Relaxed structures from a DFT study of one Ir atom on free-standing pristine graphene, at 6% biaxial tension

They can include metastable forms and reference structures, such as a clean host or a free molecule. Learned potentials proposed many of the starting structures, and made any amorphous part.

A slab (C72Ir, net moment 3 μB), relaxed in r2SCAN+rVV10:
73
Lattice="15.6122 0 0 -7.8061 13.5206 0 0 0 14" pbc="T T F"
C 1.325 0.76 6.002
C 3.918 0.757 6.003
C 6.516 0.754 6.004
C 9.112 0.751 6.007
C 11.709 0.758 6.015
C 14.315 0.798 6.033
C 0.005 1.522 6.003
C 2.618 1.51 5.997
C 5.216 1.508 6.003
C 7.815 1.504 6.005
C 10.419 1.503 6.009
C 13.014 1.523 6.017
C 0.009 3.017 5.997
C 2.615 3.013 5.997
C 5.215 3.006 6.001
C 7.814 3.007 6.004
C 10.417 3.01 6.007
C 13.015 3.019 6.008
C -1.294 3.766 6.003
C 1.311 3.765 5.997
C 3.912 3.759 5.999
C 6.516 3.756 6.002
C 9.116 3.758 6.005
C 11.713 3.764 6.006
C -1.293 5.266 6.003
C 1.309 5.262 5.999
C 3.91 5.261 5.999
C 6.515 5.258 6.001
C 9.116 5.257 6.004
C 11.715 5.263 6.005
C -2.596 6.015 6.004
C 0.006 6.014 6.001
C 2.61 6.011 5.999
C 5.211 6.01 5.999
C 7.813 6.006 6.003
C 10.417 6.009 6.005
C -2.596 7.514 6.005
C 0.005 7.516 6.002
C 2.609 7.513 5.999
C 5.209 7.506 5.997
C 7.814 7.506 6.003
C 10.419 7.508 6.006
C -3.897 8.262 6.007
C -1.294 8.265 6.004
C 1.305 8.265 6.001
C 3.906 8.259 5.997
C 6.512 8.255 5.998
C 9.118 8.253 6.007
C 9.118 9.749 6.017
C -3.898 9.769 6.009
C -1.294 9.768 6.005
C 1.304 9.764 6.003
C 3.903 9.762 5.998
C 6.516 9.75 6.003
C -5.189 10.514 6.015
C -2.592 10.521 6.007
C 0.004 10.518 6.004
C 2.603 10.515 6.003
C 5.196 10.513 6.003
C 7.818 10.474 6.033
C -5.179 12.027 6.017
C -2.588 12.02 6.006
C 0.005 12.02 6.005
C 2.598 12.017 6.008
C 5.171 12.002 6.033
C -6.457 12.791 6.033
C -3.884 12.775 6.008
C -1.29 12.772 6.005
C 1.302 12.772 6.006
C 3.893 12.765 6.017
C 7.833 12.009 6.118
C 6.493 12.783 6.119
Ir 7.17 12.406 8.003

A slab (C72Ir, net moment 3 μB), relaxed in r2SCAN+rVV10:
73
Lattice="15.6122 0 0 -7.8061 13.5206 0 0 0 14" pbc="T T F"
C 1.303 0.762 6.002
C 3.899 0.752 5.996
C 6.493 0.75 5.998
C 9.088 0.752 5.996
C 11.685 0.762 6.002
C 0.025 1.528 6.033
C 2.598 1.506 5.997
C 5.193 1.503 5.998
C 7.793 1.503 5.998
C 10.387 1.506 5.997
C 12.961 1.528 6.032
C 0.003 3.017 6.016
C 2.597 3.009 6.002
C 5.193 3.008 6
C 7.793 3.007 6
C 10.39 3.009 6.002
C 12.984 3.017 6.017
C -1.313 3.764 6.014
C 1.298 3.764 6.007
C 3.896 3.759 6.002
C 6.493 3.759 6.001
C 9.09 3.758 6.002
C 11.688 3.764 6.007
C -1.313 5.255 6.009
C 1.292 5.264 6.005
C 3.893 5.261 6.004
C 6.493 5.258 6.004
C 9.093 5.26 6.004
C 11.694 5.264 6.005
C -2.618 6.01 6.006
C -0.009 6.01 6.006
C 2.591 6.012 6.004
C 5.191 6.011 6.005
C 7.794 6.01 6.005
C 10.394 6.012 6.004
C -2.615 7.51 6.005
C -0.012 7.51 6.005
C 2.588 7.509 6.004
C 5.189 7.51 6.006
C 7.798 7.511 6.006
C 10.398 7.509 6.004
C -3.913 8.26 6.004
C -1.313 8.262 6.004
C 1.286 8.26 6.004
C 3.888 8.257 6.005
C 6.493 8.266 6.009
C 9.098 8.257 6.005
C -3.91 9.762 6.002
C -1.313 9.761 6.001
C 1.284 9.762 6.002
C 3.882 9.756 6.007
C 6.493 9.756 6.014
C 9.104 9.756 6.007
C -5.21 10.512 6.002
C -2.613 10.513 6
C -0.013 10.513 6
C 2.583 10.511 6.002
C 5.177 10.504 6.016
C 7.808 10.503 6.017
C -5.207 12.014 5.997
C -2.613 12.018 5.998
C -0.013 12.017 5.998
C 2.582 12.014 5.997
C 5.155 11.992 6.033
C 7.831 11.993 6.033
C -6.504 12.759 6.002
C -3.908 12.768 5.996
C -1.313 12.77 5.998
C 1.281 12.768 5.996
C 3.878 12.758 6.002
C 14.299 0.774 6.119
C 6.492 12.747 6.12
Ir 14.314 0.001 8.004

A slab (C72Ir, net moment 3 μB), relaxed in r2SCAN+rVV10:
73
Lattice="15.6122 0 0 -7.8061 13.5206 0 0 0 14" pbc="T T F"
C 11.696 0.748 6.007
C 14.269 0.732 6.033
C 3.92 0.757 6.017
C 6.51 0.751 6.005
C 9.103 0.751 6.004
C 2.641 1.521 6.033
C 5.214 1.506 6.007
C 7.808 1.502 6.004
C 10.4 1.502 6.005
C 12.991 1.496 6.017
C -0.005 3.049 6.034
C 2.617 3.011 6.002
C 5.21 3.008 6.002
C 7.808 3.005 6.004
C 10.404 3.002 6.006
C 13.001 3.009 6.015
C -1.306 3.774 6.017
C 1.297 3.773 6.002
C 3.91 3.761 5.997
C 6.508 3.759 6.002
C 9.107 3.754 6.004
C 11.711 3.754 6.009
C -1.305 5.27 6.007
C 1.3 5.268 5.997
C 3.907 5.264 5.996
C 6.507 5.257 6
C 9.106 5.258 6.003
C 11.709 5.261 6.006
C -2.607 6.015 6.005
C -0.002 6.017 6.002
C 2.603 6.016 5.996
C 5.204 6.01 5.998
C 7.808 6.007 6.001
C 10.408 6.009 6.004
C -2.605 7.514 6.004
C -0.001 7.517 6.002
C 2.601 7.513 5.998
C 5.202 7.512 5.998
C 7.807 7.509 6
C 10.408 7.508 6.004
C -3.903 8.26 6.004
C -1.304 8.266 6.004
C 1.298 8.265 6
C 3.902 8.262 5.998
C 6.503 8.261 5.998
C 9.105 8.257 6.002
C -3.901 9.759 6.005
C -1.304 9.765 6.004
C 1.297 9.767 6.001
C 3.901 9.764 5.998
C 6.501 9.757 5.996
C 9.106 9.757 6.002
C -5.203 10.504 6.007
C -2.605 10.513 6.006
C -0.002 10.516 6.003
C 2.597 10.516 6
C 5.198 10.51 5.996
C 7.804 10.506 5.997
C -5.202 12 6.016
C -2.606 12.02 6.008
C -0.003 12.019 6.004
C 2.596 12.015 6.002
C 5.195 12.013 5.997
C 7.808 12.002 6.002
C -6.502 12.724 6.033
C -3.897 12.765 6.014
C -1.3 12.772 6.006
C 1.296 12.769 6.004
C 3.895 12.766 6.002
C 6.488 12.764 6.003
C 1.319 0.74 6.119
C -0.021 1.513 6.12
Ir 0.656 1.139 8.004

A slab (C72Ir, net moment 3 μB), relaxed in r2SCAN+rVV10:
73
Lattice="15.6122 0 0 -7.8061 13.5206 0 0 0 14" pbc="T T F"
C 8.141 11.605 6.664
C -6.317 12.271 6.667
C 9.187 9.582 6.813
C 7.869 10.261 6.785
C -5.087 10.355 6.814
C -5.017 11.834 6.787
C 6.498 0.752 6.895
C 9.014 0.755 6.903
C 5.233 1.518 6.912
C 7.764 1.512 6.896
C 10.275 1.516 6.921
C 7.789 3.011 6.898
C 10.348 3.01 6.913
C 5.236 3.05 6.912
C 6.511 3.775 6.9
C 9.081 3.754 6.9
C 11.678 3.775 6.919
C 3.975 3.863 6.916
C 9.106 5.242 6.895
C -1.303 5.293 6.919
C 3.949 5.336 6.899
C 6.515 5.266 6.897
C 11.709 5.252 6.904
C 1.355 5.379 6.92
C -2.599 6.005 6.904
C 5.229 6.039 6.897
C 7.815 5.989 6.891
C 10.419 5.971 6.895
C 0.023 6.064 6.912
C 2.643 6.091 6.902
C 10.448 7.431 6.884
C -2.576 7.482 6.895
C 0.013 7.531 6.9
C 5.206 7.514 6.9
C 7.825 7.458 6.882
C 2.614 7.552 6.896
C 9.159 8.143 6.867
C -3.856 8.187 6.884
C 6.5 8.225 6.895
C -1.289 8.255 6.895
C 1.302 8.28 6.898
C 3.903 8.269 6.896
C -3.828 9.659 6.867
C -1.29 9.745 6.891
C 3.873 9.746 6.913
C 6.492 9.682 6.895
C 1.28 9.768 6.901
C -2.568 10.472 6.882
C -0.014 10.511 6.897
C 2.545 10.51 6.913
C -2.569 12.002 6.894
C -0.039 12.01 6.897
C 2.472 12.008 6.918
C -3.827 12.739 6.895
C -1.306 12.768 6.9
C 1.209 12.768 6.9
C 3.979 0.782 6.955
C 11.504 0.767 6.972
C 12.756 1.568 7.031
C 12.941 3.052 6.961
C 2.715 3.175 6.976
C 0.068 3.256 7.024
C -1.31 3.839 6.96
C 1.389 3.941 6.969
C 5.137 10.465 6.957
C 3.698 12.755 6.981
C 2.786 1.687 7.084
C 4.95 11.95 7.089
Ir 7.828 13.475 7.148
C 13.759 0.65 7.223
C 0.362 1.929 7.207
C 1.501 1.278 7.325
C 5.948 12.857 7.336

A slab (C72Ir, net moment 3 μB), relaxed in r2SCAN+rVV10:
73
Lattice="15.6122 0 0 -7.8061 13.5206 0 0 0 14" pbc="T T F"
Ir 0.634 1.11 5.996
C 1.313 0.73 7.88
C -0.027 1.504 7.883
C 3.913 0.748 7.984
C 6.504 0.741 7.995
C 9.097 0.741 7.996
C 11.691 0.738 7.993
C 14.263 0.722 7.969
C 2.636 1.511 7.967
C 5.208 1.496 7.993
C 7.802 1.492 7.996
C 10.394 1.492 7.995
C 12.985 1.486 7.984
C -0.012 3.039 7.969
C 2.611 3 7.998
C 5.204 2.998 7.998
C 7.802 2.995 7.996
C 10.399 2.992 7.994
C 12.995 2.999 7.986
C 6.503 3.749 7.998
C 9.101 3.744 7.996
C 11.705 3.744 7.992
C -1.312 3.764 7.985
C 1.29 3.762 7.998
C 3.904 3.751 8.003
C 6.501 5.247 8
C 9.1 5.248 7.997
C -1.311 5.26 7.994
C 1.294 5.257 8.003
C 3.901 5.254 8.004
C 11.703 5.251 7.994
C -2.613 6.005 7.995
C -0.008 6.007 7.998
C 2.597 6.006 8.004
C 5.198 6 8.002
C 7.802 5.997 7.999
C 10.403 5.999 7.996
C -2.611 7.504 7.996
C -0.007 7.507 7.998
C 2.595 7.503 8.002
C 5.196 7.502 8.002
C 7.801 7.499 8
C 10.402 7.498 7.996
C -3.909 8.25 7.996
C 9.1 8.247 7.998
C -1.309 8.256 7.996
C 1.292 8.255 8
C 3.897 8.252 8.002
C 6.498 8.251 8.002
C -3.907 9.749 7.994
C 6.495 9.747 8.004
C 9.101 9.747 7.997
C -1.31 9.755 7.995
C 1.291 9.757 7.999
C 3.895 9.754 8.002
C -5.208 10.494 7.993
C -2.61 10.503 7.994
C -0.008 10.506 7.996
C 2.592 10.506 8
C 5.192 10.5 8.004
C 7.798 10.496 8.003
C -5.208 11.99 7.983
C -2.612 12.01 7.991
C -0.008 12.009 7.995
C 2.59 12.005 7.998
C 5.189 12.003 8.003
C 7.802 11.991 7.998
C -6.508 12.715 7.967
C -3.903 12.755 7.985
C -1.306 12.762 7.994
C 1.29 12.759 7.996
C 3.889 12.756 7.998
C 6.482 12.753 7.998

A slab (C72Ir, net moment 3 μB), relaxed in r2SCAN+rVV10:
73
Lattice="15.6122 0 0 -7.8061 13.5206 0 0 0 14" pbc="T T F"
C 9.087 0.717 6.448
C 11.656 0.679 6.443
C 6.542 3.749 6.448
C 6.535 5.24 6.433
C 3.957 5.324 6.42
C 5.235 6.014 6.419
C 7.828 5.961 6.435
C 2.641 6.084 6.42
C 7.81 7.439 6.426
C 10.413 7.448 6.444
C -0.016 7.535 6.448
C 2.599 7.536 6.419
C 5.199 7.478 6.415
C -3.914 8.223 6.448
C 3.885 8.237 6.415
C 6.484 8.177 6.416
C 9.104 8.174 6.431
C 1.279 8.275 6.432
C 6.446 9.627 6.419
C 9.08 9.645 6.433
C -3.925 9.717 6.45
C 3.848 9.699 6.416
C 1.257 9.755 6.435
C 7.737 10.312 6.431
C -5.231 10.429 6.442
C 5.123 10.391 6.419
C 2.546 10.478 6.426
C 7.712 11.746 6.423
C 5.071 11.851 6.431
C 2.535 11.966 6.431
C 6.325 12.547 6.424
C 1.253 12.737 6.444
C 3.822 12.682 6.433
C 6.511 0.742 6.471
C 12.961 1.398 6.523
C 5.24 1.515 6.503
C 7.812 1.481 6.455
C 10.387 1.455 6.45
C 5.258 3.038 6.473
C 7.835 2.978 6.452
C 10.427 2.955 6.468
C 9.134 3.713 6.455
C 11.748 3.708 6.503
C 3.993 3.862 6.462
C 9.131 5.211 6.45
C 11.733 5.221 6.48
C -1.3 5.291 6.503
C 1.357 5.384 6.463
C -2.604 6.005 6.472
C 10.424 5.957 6.457
C 0.01 6.068 6.474
C -2.615 7.501 6.455
C -1.33 8.27 6.452
C -1.343 9.762 6.455
C -2.646 10.503 6.467
C -0.044 10.509 6.45
C -5.261 11.918 6.522
C -2.654 12.023 6.502
C -0.044 12.001 6.456
C -1.336 12.766 6.48
C 14.07 0.461 6.609
C 3.956 0.803 6.617
C 13.05 2.971 6.571
C 2.733 3.196 6.586
C -1.274 3.823 6.618
C 1.409 3.96 6.586
C -6.627 12.41 6.609
C -3.944 12.782 6.57
C 2.8 1.739 6.826
C 0.115 3.289 6.826
C 1.616 1.425 7.448
C 0.435 2.106 7.448
Ir 0.132 0.218 7.585

A slab (C72Ir, net moment 3 μB), relaxed in r2SCAN+rVV10:
73
Lattice="15.6122 0 0 -7.8061 13.5206 0 0 0 14" pbc="T T F"
Ir 7.932 13.287 6.414
C 8.235 11.4 6.565
C -6.197 12.081 6.564
C 7.913 10.218 7.186
C -5.013 11.768 7.186
C 3.856 0.725 7.431
C 1.171 1.098 7.384
C 9.208 9.547 7.428
C 6.525 9.684 7.389
C -5.08 10.312 7.428
C 5.237 10.536 7.431
C -3.857 12.704 7.389
C 6.257 13.048 7.386
C 6.463 0.741 7.521
C 5.145 1.484 7.498
C 7.754 1.506 7.543
C 2.537 1.589 7.475
C 5.153 3.004 7.533
C 7.755 2.998 7.549
C 6.455 3.745 7.545
C 3.873 3.79 7.549
C 5.184 6.006 7.547
C 7.809 7.439 7.534
C 5.195 7.502 7.531
C 2.611 7.551 7.543
C 9.155 8.123 7.547
C 6.499 8.216 7.503
C 1.319 8.296 7.55
C 3.919 8.286 7.521
C -3.82 9.646 7.548
C 1.322 9.795 7.546
C 3.935 9.8 7.498
C -2.555 10.469 7.534
C 2.614 10.552 7.533
C -2.572 11.992 7.503
C -0.001 12.026 7.547
C 2.574 12.053 7.549
C 5.149 12.11 7.475
C -1.301 12.765 7.531
C 9.052 0.771 7.554
C 11.621 0.827 7.56
C 14.124 0.963 7.569
C 10.334 1.542 7.563
C 12.869 1.657 7.559
C -0.103 1.763 7.569
C 10.345 3.03 7.568
C 2.567 3.079 7.555
C 12.922 3.118 7.57
C -0.077 3.196 7.56
C 9.055 3.753 7.563
C 11.647 3.809 7.576
C -1.368 3.881 7.57
C 1.267 3.863 7.56
C 6.468 5.237 7.55
C 9.077 5.233 7.569
C -1.329 5.331 7.577
C 1.291 5.334 7.564
C 3.885 5.285 7.551
C 11.684 5.271 7.582
C -2.614 6.03 7.582
C 7.782 5.972 7.555
C 10.398 5.972 7.582
C -0.003 6.069 7.569
C 2.6 6.059 7.554
C 10.44 7.423 7.586
C -2.578 7.494 7.582
C 0.015 7.547 7.563
C -3.856 8.184 7.586
C -1.278 8.268 7.569
C -1.27 9.759 7.556
C 0.023 10.53 7.551
C 1.274 12.791 7.551
C 3.843 12.829 7.554
